Relaxed point defects in Cu2ZnSiS4 (Pmn21)

Each is one defect in a periodic cell, named by the atoms that it adds and removes. Nearby atoms may have rearranged, and its site needn't be the most stable one. Unless it was free, the lattice is the bulk crystal's, which may come from another functional.

P in place of one S atom (Cu40PS79Si20Zn20, charge -1), relaxed in r2SCAN:
160
Lattice="-14.6251 0 0 -7.3125 -6.4097 12.2305 -7.3125 12.8195 6.1153" pbc="T T T"
S -14.627 4.356 2.082
S -7.313 4.368 2.098
S -12.692 1.071 2.259
S -9.224 1.07 2.277
S -5.401 1.069 2.28
S -1.931 1.072 2.26
S -10.974 4.128 2.304
S -3.655 4.128 2.304
Si -10.973 2.102 3.005
Si -3.651 2.102 3.006
Zn -7.314 2.237 3.017
Cu -16.466 -1.076 3.075
Cu -12.784 -1.076 3.076
Cu -9.154 -1.094 3.065
Cu -5.47 -1.096 3.067
Zn -14.622 2.253 3.134
Cu -16.46 5.302 3.089
Cu -12.795 5.302 3.092
Cu -9.163 5.307 3.072
Cu -5.464 5.31 3.073
S -18.313 2.037 5.146
S -10.937 2.037 5.144
S -18.286 8.473 5.155
S -10.965 8.474 5.154
S -16.369 -1.068 5.347
S -12.881 -1.067 5.348
S -9.045 -1.075 5.338
S -5.581 -1.075 5.339
S -9.054 5.341 5.344
S -5.573 5.341 5.344
P -14.625 2.181 5.398
S -7.315 2.289 5.36
S -16.352 5.374 5.356
S -12.9 5.375 5.357
S -14.626 8.696 5.363
S -7.314 8.69 5.361
Zn -18.235 4.169 6.047
Si -14.625 4.22 6.05
Zn -11.017 4.169 6.046
Zn -18.271 -2.243 6.061
Zn -10.98 -2.243 6.062
Si -14.625 -2.099 6.06
Si -7.313 -2.12 6.063
Cu -16.434 1.13 6.135
Cu -12.814 1.134 6.139
Cu -9.113 1.087 6.129
Cu -5.516 1.09 6.129
Si -7.313 4.306 6.062
Cu -20.123 7.505 6.126
Cu -16.443 7.523 6.135
Cu -12.809 7.525 6.133
Cu -9.129 7.503 6.127
Zn -18.28 10.598 6.074
Zn -10.96 10.599 6.074
Si -14.623 10.71 6.065
Si -7.31 10.708 6.068
S -7.314 -2.051 8.207
S -14.626 -2.044 8.211
S -14.624 4.39 8.223
S -7.311 4.368 8.209
S -21.937 10.776 8.211
S -14.625 10.767 8.209
S -18.284 -2.281 8.408
S -10.968 -2.281 8.409
S -20.02 1.065 8.4
S -16.571 1.057 8.415
S -12.678 1.058 8.417
S -9.226 1.068 8.401
S -18.282 4.125 8.41
S -10.97 4.126 8.409
S -20.013 7.479 8.396
S -16.552 7.479 8.402
S -12.695 7.479 8.401
S -9.233 7.479 8.399
S -18.287 10.548 8.419
S -10.963 10.547 8.419
Si -18.284 -4.294 9.121
Si -10.971 -4.294 9.121
Zn -14.632 -4.169 9.125
Zn -7.318 -4.174 9.135
Si -18.283 2.112 9.129
Si -10.964 2.113 9.129
Zn -7.307 2.238 9.127
Zn -14.625 2.253 9.074
Si -18.28 8.529 9.121
Si -10.967 8.528 9.121
Zn -14.623 8.636 9.128
Zn -21.934 8.651 9.135
Cu -20.095 -1.099 9.181
Cu -16.474 -1.103 9.19
Cu -12.779 -1.103 9.19
Cu -9.157 -1.098 9.181
Cu -20.087 5.312 9.181
Cu -16.471 5.31 9.182
Cu -12.779 5.313 9.185
Cu -9.161 5.308 9.178
S -18.279 -4.356 11.262
S -10.972 -4.357 11.263
S -18.288 2.052 11.278
S -10.962 2.053 11.279
S -18.279 8.448 11.266
S -10.974 8.448 11.266
S -14.626 -4.127 11.47
S -7.314 -4.127 11.47
S -20.205 -1.065 11.45
S -16.362 -1.066 11.46
S -12.895 -1.065 11.459
S -9.053 -1.065 11.451
S -21.938 2.28 11.475
S -14.626 2.276 11.453
S -23.666 5.346 11.452
S -20.203 5.346 11.455
S -16.354 5.342 11.455
S -12.89 5.341 11.458
S -21.939 8.693 11.476
S -14.627 8.682 11.473
Cu -20.12 -5.307 12.231
Cu -16.439 -5.308 12.241
Cu -12.813 -5.305 12.244
Cu -9.131 -5.309 12.233
Zn -18.29 -2.232 12.2
Zn -10.971 -2.233 12.199
Si -21.94 -2.107 12.189
Si -14.628 -2.111 12.186
Cu -20.128 1.097 12.249
Cu -16.435 1.101 12.244
Cu -12.815 1.104 12.241
Zn -18.275 4.18 12.185
Zn -10.964 4.181 12.186
Si -21.935 4.296 12.178
Si -14.623 4.284 12.172
Cu -23.751 7.508 12.239
Cu -20.126 7.511 12.242
Cu -16.439 7.501 12.243
Cu -12.814 7.503 12.245
Cu -9.123 1.095 12.251
S -21.937 4.358 14.323
S -14.625 4.356 14.32
S -23.859 1.064 14.521
S -20.009 1.061 14.519
S -16.546 1.068 14.517
S -12.696 1.067 14.514
S -25.592 4.134 14.53
S -18.284 4.134 14.529
S -23.864 7.476 14.509
S -20.018 7.478 14.512
S -16.551 7.474 14.513
S -12.705 7.475 14.514
Si -25.588 2.116 15.241
Si -18.281 2.115 15.24
Zn -14.618 2.233 15.248
Zn -21.931 2.227 15.25
Cu -23.778 5.312 15.297
Cu -20.097 5.313 15.299
Cu -16.465 5.306 15.293
Cu -12.786 5.308 15.296
S -27.52 5.346 17.565
S -23.667 5.35 17.568
S -20.203 5.35 17.57
S -16.351 5.348 17.563

P in place of one S atom (Cu40PS79Si20Zn20, atomic moments summing to 0.8 μB), relaxed in r2SCAN:
160
Lattice="-14.6251 0 0 -7.3125 -6.4097 12.2305 -7.3125 12.8195 6.1153" pbc="T T T"
S -7.313 4.365 2.1
S -12.703 1.065 2.261
S -9.237 1.071 2.294
S -5.39 1.07 2.296
S -1.924 1.066 2.26
S -10.977 4.132 2.306
S -3.651 4.133 2.306
Si -10.988 2.109 2.995
Si -3.639 2.109 2.995
Zn -7.314 2.239 3.012
Cu -16.468 -1.09 3.061
Cu -12.784 -1.092 3.061
Cu -9.156 -1.098 3.067
Cu -5.469 -1.1 3.069
Zn -14.625 2.258 3.081
Cu -16.456 5.312 3.085
Cu -12.794 5.311 3.086
Cu -9.162 5.308 3.069
Cu -5.465 5.31 3.07
S -18.252 2.055 5.158
S -10.998 2.055 5.158
S -18.284 8.462 5.156
S -10.967 8.463 5.156
S -16.367 -1.096 5.335
S -12.888 -1.096 5.334
S -9.05 -1.062 5.34
S -5.577 -1.062 5.341
S -9.045 5.341 5.341
S -5.578 5.34 5.341
P -14.625 2.205 5.369
S -7.313 2.275 5.366
S -16.35 5.373 5.354
S -12.896 5.373 5.355
S -14.626 8.7 5.361
S -7.313 8.684 5.359
Zn -18.292 -2.257 6.072
Zn -10.962 -2.255 6.071
Si -14.627 -2.129 6.067
Si -7.314 -2.108 6.067
Cu -16.41 1.098 6.122
Cu -12.84 1.1 6.126
Cu -9.146 1.118 6.12
Cu -5.478 1.119 6.12
Zn -18.255 4.206 6.072
Zn -10.99 4.206 6.074
Si -14.622 4.272 6.074
Si -7.311 4.304 6.072
Cu -20.124 7.506 6.127
Cu -16.438 7.526 6.137
Cu -12.813 7.528 6.135
Cu -9.128 7.504 6.128
Zn -18.279 10.591 6.067
Zn -10.962 10.592 6.067
Si -14.623 10.714 6.068
Si -7.311 10.703 6.065
S -14.626 -2.053 8.212
S -7.314 -2.046 8.21
S -14.625 4.399 8.234
S -7.312 4.368 8.214
S -21.939 10.766 8.209
S -14.625 10.773 8.213
S -18.283 -2.278 8.414
S -10.968 -2.279 8.413
S -20.013 1.069 8.4
S -16.551 1.065 8.422
S -12.695 1.063 8.425
S -9.233 1.071 8.4
S -18.281 4.134 8.42
S -10.973 4.134 8.421
S -20.012 7.476 8.398
S -16.549 7.481 8.404
S -12.699 7.481 8.403
S -9.236 7.475 8.398
S -18.284 10.545 8.414
S -10.967 10.544 8.413
Si -18.284 -4.296 9.125
Si -10.971 -4.296 9.124
Zn -14.629 -4.181 9.134
Zn -7.318 -4.176 9.131
Si -18.282 2.119 9.132
Si -10.965 2.119 9.134
Zn -7.308 2.24 9.134
Zn -14.623 2.27 9.122
Si -18.281 8.528 9.122
Si -10.968 8.527 9.121
Zn -21.936 8.639 9.131
Zn -14.622 8.643 9.132
Cu -20.096 -1.097 9.183
Cu -16.47 -1.105 9.193
Cu -12.782 -1.107 9.193
Cu -9.157 -1.096 9.183
Cu -20.092 5.314 9.189
Cu -16.476 5.32 9.195
Cu -12.778 5.323 9.198
Cu -9.159 5.311 9.186
S -18.281 -4.356 11.269
S -10.972 -4.357 11.268
S -18.283 2.053 11.277
S -10.966 2.055 11.278
S -18.28 8.445 11.267
S -10.974 8.444 11.266
S -14.627 -4.131 11.481
S -7.314 -4.127 11.469
S -20.206 -1.061 11.45
S -16.361 -1.064 11.463
S -12.896 -1.064 11.462
S -9.051 -1.061 11.452
S -21.938 2.278 11.476
S -14.626 2.279 11.473
S -23.668 5.342 11.456
S -20.202 5.34 11.459
S -16.356 5.345 11.464
S -12.89 5.345 11.467
S -21.939 8.674 11.477
S -14.627 8.694 11.476
Cu -20.124 -5.311 12.229
Cu -9.129 -5.312 12.229
Zn -18.291 -2.229 12.194
Zn -10.969 -2.23 12.193
Si -21.94 -2.107 12.181
Si -14.628 -2.112 12.186
Cu -20.126 1.1 12.248
Cu -16.437 1.101 12.249
Cu -12.814 1.103 12.246
Cu -9.125 1.098 12.25
Zn -18.275 4.181 12.196
Zn -10.964 4.182 12.197
Si -21.935 4.295 12.184
Si -14.623 4.294 12.185
Cu -23.757 7.501 12.245
Cu -20.122 7.503 12.246
Cu -16.436 7.505 12.247
Cu -12.817 7.508 12.249
Cu -16.443 -5.308 12.251
Cu -12.809 -5.305 12.255
S -21.938 -2.044 14.311
S -21.937 4.361 14.328
S -14.625 4.358 14.329
S -23.857 1.066 14.519
S -20.01 1.063 14.517
S -16.546 1.066 14.519
S -12.696 1.065 14.516
S -25.593 4.133 14.538
S -18.284 4.132 14.537
S -23.865 7.474 14.514
S -20.016 7.474 14.515
S -16.551 7.475 14.515
S -12.704 7.476 14.517
Si -25.588 2.114 15.241
Si -18.28 2.114 15.241
Zn -21.93 2.232 15.248
Zn -14.618 2.232 15.247
Cu -23.778 5.31 15.302
Cu -20.097 5.311 15.304
Cu -16.466 5.308 15.296
Cu -12.785 5.309 15.299
S -27.519 5.341 17.567
S -16.352 5.343 17.565
S -23.669 5.352 17.573
S -20.202 5.352 17.575

One S vacancy (Cu16S31Si8Zn8), relaxed in HSE06:
63
Lattice="7.3578 6.4796 -6.1514 7.3578 -6.4796 -6.1514 -7.3578 -6.4796 -6.1514" pbc="T T T"
S 5.456 -5.315 -16.145
Cu 5.544 -7.527 -15.372
S 3.668 -4.417 -13.27
S 7.358 -4.028 -13.31
S 5.627 -7.543 -13.056
S 1.745 -1.122 -13.074
S 12.97 -1.122 -13.074
S 5.611 -1.055 -12.987
S 9.105 -1.055 -12.987
S 1.661 -7.679 -12.929
Zn 3.676 -8.736 -12.38
Cu 5.626 -5.282 -12.366
Si 7.358 -2.14 -12.364
Cu 1.815 -5.439 -12.299
Zn 3.673 -2.287 -12.305
Zn 11.043 -2.287 -12.305
Si 0 -8.85 -12.051
S 0 -2.086 -10.218
S 7.358 -2.105 -10.219
S 3.665 -8.837 -10.005
S -1.933 -5.39 -9.984
S 1.933 -5.39 -9.984
S 5.41 -5.372 -10.037
S 1.901 1.164 -9.994
S 3.668 -2.31 -9.944
S 11.048 -2.31 -9.944
S 5.416 1.065 -9.934
S 9.3 1.065 -9.934
Zn 0 -10.204 -9.762
Si 3.682 -4.337 -9.279
Zn 7.358 -4.227 -9.278
Si 3.668 2.114 -9.259
Si 11.048 2.114 -9.259
Cu 5.475 -7.575 -9.243
Zn 0 -4.198 -9.238
Cu 1.814 -1.047 -9.22
Zn 7.358 2.269 -9.249
Cu 5.543 -1.162 -9.104
Cu 9.173 -1.162 -9.104
Cu -2.201 -7.454 -9.037
Cu 2.201 -7.454 -9.037
S -3.674 -4.408 -7.142
S 3.674 -4.408 -7.142
S 3.69 2.063 -7.118
S 7.358 -4.25 -6.957
S 0 -4.132 -6.884
S 1.731 -1.063 -6.905
S 7.358 2.307 -6.894
S 5.696 -1.199 -6.777
Zn 3.682 -2.256 -6.229
Si 0 -2.11 -6.194
Cu 1.731 1.197 -6.214
Si 7.358 4.327 -6.209
Cu -5.522 -5.398 -6.146
Cu 5.522 -5.398 -6.146
Cu -1.824 -5.33 -6.08
Cu 1.824 -5.33 -6.08
Cu 5.543 1.04 -6.147
S 0 -2.073 -4.048
S 3.693 -2.357 -3.853
S 1.948 1.108 -3.886
Cu 1.883 -1.096 -3.092
Si 3.676 2.143 -3.127
